Orthorhombic Fr2Na6Te3Se from first principles

This crystal was modelled from FrRb3Te2 (P-4m2; itself a constructed crystal) by replacing 25% of the Te by Se in an ordered pattern, then replacing Rb by Na.

Method
r2SCAN: meta-GGA DFT (our DFT code), gave the structure
HSE06: hybrid DFT (VASP), at the r2SCAN geometry
PBEsol: plane-wave DFT (our DFT code), relaxed for itself

Computing times, on virtual CPUs of a shared AMD EPYC server
Method | k-points | One run
r2SCAN (our DFT code) | 3×3×3 | 77 s on 1 CPU
PBEsol (our DFT code) | 3×3×3 | 50 s on 1 CPU
SCAN (VASP) | 3×3×3 | not given
MN15-L (VASP) | 3×3×3 | not given
HSE06 (VASP) | 2×2×2 | not given
DD-RSH-CAM (VASP) | 2×2×2 | not given
One run is the wall time to compute the 12-atom cell from scratch, at fixed geometry with those k-points, plus any analysis of its bands, orbitals and charges, which differs between methods. One run of DD-RSH-CAM (VASP) leaves out the run for its permittivity.

An atom moved by 1.7 Å as the cell relaxed, so its bonds may not be those that it was built with. Spin-orbit coupling is left out of the properties listed below, though the crystal holds Te.

Structure
The crystal is orthorhombic (Fmm2). Its primitive cell in fractional coordinates:
a, b, c = 7.852, 7.852, 9.342 Å; α, β, γ = 115.5°, 115.5°, 88.61°
Na 0.8153 0.3153 0.8463
Na 0.5309 0.0309 0.8463
Na 0.2241 0.7241 0.4641
Na 0.74 0.24 0.4641
Na 0.2649 0.277 0.5419
Na 0.777 0.7649 0.5419
Se 0.488 0.988 0.476
Te 0.8716 0.3716 0.2432
Te 0.113 0.113 0.7259
Te 0.613 0.613 0.7259
Fr 0.0996 0.9625 0.0622
Fr 0.4625 0.5996 0.0622

Properties
Band gap (eV): r2SCAN gives 1.75, HSE06 gives 2.08, PBEsol gives 1.26
Formation energy (eV/atom): r2SCAN gives −1.077, PBEsol gives −0.868
Volume per atom (Å³): r2SCAN gives 38.34, PBEsol gives 37.23
Mean static permittivity: r2SCAN gives 8.2, PBEsol gives 9.2

In r2SCAN the gap is indirect; the valence edge is mainly Se p and Te p; the conduction edge is mainly Fr s and Na s. The hybrid DD-RSH-CAM in the program VASP disagrees on the band gap, giving 2.90 eV.

Stability
At 0 K, r2SCAN finds no imaginary vibration at the zone centre.